Relaxed structures from a DFT study of these cases:
- solid Ga2(NEt2)2(tBu)Cl3; molecular crystal, 4 formula units per primitive cell
- gaseous Ga2(NEt2)2(tBu)Cl3; 4 formula units per primitive cell

They can include metastable forms, forms that only their symmetry keeps from distorting, and reference structures, such as a clean host or a free molecule. Many lattices were held, and may come from another functional.

The crystal (Ga2C12H29N2Cl3), relaxed in rev-vdW-DF2 with the lattice free:
{"group": "P2_1/c", "cell": {"a": 9.544, "b": 12.01, "c": 16.437, "beta": 94.76}, "sites": [["C", "4e", 0.0324, 0.0954, 0.3825], ["C", "4e", 0.0558, 0.5931, 0.6418], ["C", "4e", 0.0765, 0.0281, 0.8429], ["C", "4e", 0.1892, 0.0672, 0.3848], ["C", "4e", 0.2, 0.0941, 0.0659], ["C", "4e", 0.209, 0.0744, 0.1579], ["C", "4e", 0.2396, 0.0261, 0.4706], ["C", "4e", 0.2721, 0.1711, 0.3641], ["C", "4e", 0.3386, 0.1077, 0.6865], ["C", "4e", 0.4118, 0.7499, 0.3328], ["C", "4e", 0.42, 0.7489, 0.9256], ["C", "4e", 0.4845, 0.0605, 0.6772], ["Cl", "4e", 0.0606, 0.6994, 0.8334], ["Cl", "4e", 0.3092, 0.6956, 0.1285], ["Cl", "4e", 0.4794, 0.0544, 0.8893], ["Ga", "4e", 0.207, 0.5605, 0.8079], ["Ga", "4e", 0.3581, 0.6378, 0.6746], ["H", "4e", 0.0093, 0.6282, 0.1774], ["H", "4e", 0.0155, 0.1602, 0.4287], ["H", "4e", 0.0312, 0.5225, 0.1031], ["H", "4e", 0.0477, 0.6785, 0.665], ["H", "4e", 0.0671, 0.6002, 0.5756], ["H", "4e", 0.0786, 0.5561, 0.3696], ["H", "4e", 0.0877, 0.0199, 0.7769], ["H", "4e", 0.0922, 0.0827, 0.0378], ["H", "4e", 0.1311, 0.1275, 0.1854], ["H", "4e", 0.1696, 0.0731, 0.8698], ["H", "4e", 0.1844, 0.55, 0.9877], ["H", "4e", 0.218, 0.0912, 0.5157], ["H", "4e", 0.2305, 0.1807, 0.0539], ["H", "4e", 0.2334, 0.2072, 0.3048], ["H", "4e", 0.2593, 0.2359, 0.411], ["H", "4e", 0.2599, 0.042, 0.6727], ["H", "4e", 0.2714, 0.039, 0.0353], ["H", "4e", 0.3126, 0.1773, 0.6443], ["H", "4e", 0.3136, 0.1, 0.1852], ["H", "4e", 0.3207, 0.7002, 0.3088], ["H", "4e", 0.3251, 0.7117, 0.9479], ["H", "4e", 0.3282, 0.1363, 0.7493], ["H", "4e", 0.3536, 0.0089, 0.4774], ["H", "4e", 0.386, 0.1559, 0.3637], ["H", "4e", 0.4284, 0.6651, 0.4487], ["H", "4e", 0.4878, 0.2031, 0.5469], ["H", "4e", 0.4937, 0.0369, 0.6129], ["H", "4e", 0.4942, 0.2094, 0.1888], ["H", "4e", 0.4981, 0.517, 0.2131], ["N", "4e", 0.1874, 0.5441, 0.6825], ["N", "4e", 0.3967, 0.6369, 0.7953]]}

A free molecule (12 C, 3 Cl, 2 Ga, 29 H and 2 N atoms), relaxed in rev-vdW-DF2:
48
pbc="F F F"
H -1.406 -3.874 -2.206
H -1.683 -2.122 -2.154
H -2.462 -3.193 -0.952
H -2.031 -3.771 1.326
H -2.586 -2.742 2.662
H -0.866 -3.169 2.54
H 2.18 1.857 -1.942
H 3.94 1.633 -1.912
H 3.161 2.599 -0.643
H 3.001 0.814 2.753
H 2.515 2.512 2.942
H 3.63 2.061 1.637
H -1.258 2.402 1.158
H -2.498 1.124 1.09
H -2.82 2.718 0.376
H -1.691 3.471 -1.738
H -0.095 3.19 -1.008
H -0.507 2.428 -2.567
H -3.424 1.686 -1.834
H -3.133 0.06 -1.175
H -2.302 0.579 -2.666
H -0.184 -3.782 -0.019
H 0.588 -2.802 -1.269
H -2.432 -1.434 0.52
H -1.414 -0.789 1.819
H 2.883 -0.439 -1.143
H 3.771 0.291 0.199
H 1.329 2.439 0.727
H 0.647 1.334 1.932
Cl 2.897 -2.851 0.732
Cl 1.013 -1.164 3.387
Cl 0.631 -0.464 -2.782
C -1.542 -3.016 -1.529
C -1.76 -2.911 1.954
C 3.044 1.708 -1.277
C 2.746 1.731 2.202
C -2.037 1.949 0.526
C -0.905 2.707 -1.579
C -2.646 0.914 -1.675
C -0.311 -2.881 -0.641
C -1.539 -1.643 1.134
C 2.9 0.426 -0.465
C 1.532 1.52 1.303
C -1.501 1.502 -0.838
N -0.336 -1.677 0.246
N 1.651 0.369 0.355
Ga 1.374 -1.401 1.247
Ga -0.064 0.102 -0.754

A free molecule (12 C, 3 Cl, 2 Ga, 29 H and 2 N atoms), relaxed in rev-vdW-DF2:
48
pbc="F F F"
H -1.823 -2.242 -1.911
H -2.495 -3.264 -0.605
H -1.519 -3.99 -1.898
H -1.897 -3.712 1.662
H -2.375 -2.619 2.977
H -0.661 -3.03 2.759
H 2.027 1.741 -2.205
H 3.781 1.492 -2.303
H 3.116 2.541 -1.035
H 3.199 0.963 2.463
H 2.743 2.675 2.585
H 3.752 2.132 1.229
H -2.795 2.737 0.468
H -1.174 2.46 1.136
H -2.411 1.18 1.231
H -1.842 3.386 -1.763
H -0.19 3.138 -1.154
H -0.728 2.302 -2.635
H -3.219 0.004 -0.922
H -2.515 0.453 -2.499
H -3.572 1.596 -1.63
H -0.148 -3.772 0.19
H 0.518 -2.849 -1.16
H -2.39 -1.427 0.763
H -1.297 -0.7 1.953
H 2.773 -0.517 -1.332
H 3.768 0.279 -0.109
H 1.391 2.484 0.473
H 0.794 1.463 1.793
Cl 2.949 -2.798 0.714
Cl 1.228 -0.938 3.366
Cl 0.404 -0.597 -2.795
C -1.622 -3.102 -1.255
C -1.597 -2.815 2.223
C 2.94 1.617 -1.604
C 2.911 1.849 1.878
C -1.999 1.976 0.592
C -1.043 2.63 -1.632
C -2.78 0.834 -1.499
C -0.333 -2.905 -0.466
C -1.454 -1.591 1.324
C 2.849 0.386 -0.71
C 1.63 1.599 1.088
C -1.573 1.462 -0.787
N -0.314 -1.658 0.359
N 1.667 0.392 0.207
Ga 1.456 -1.316 1.228
Ga -0.129 0.069 -0.748
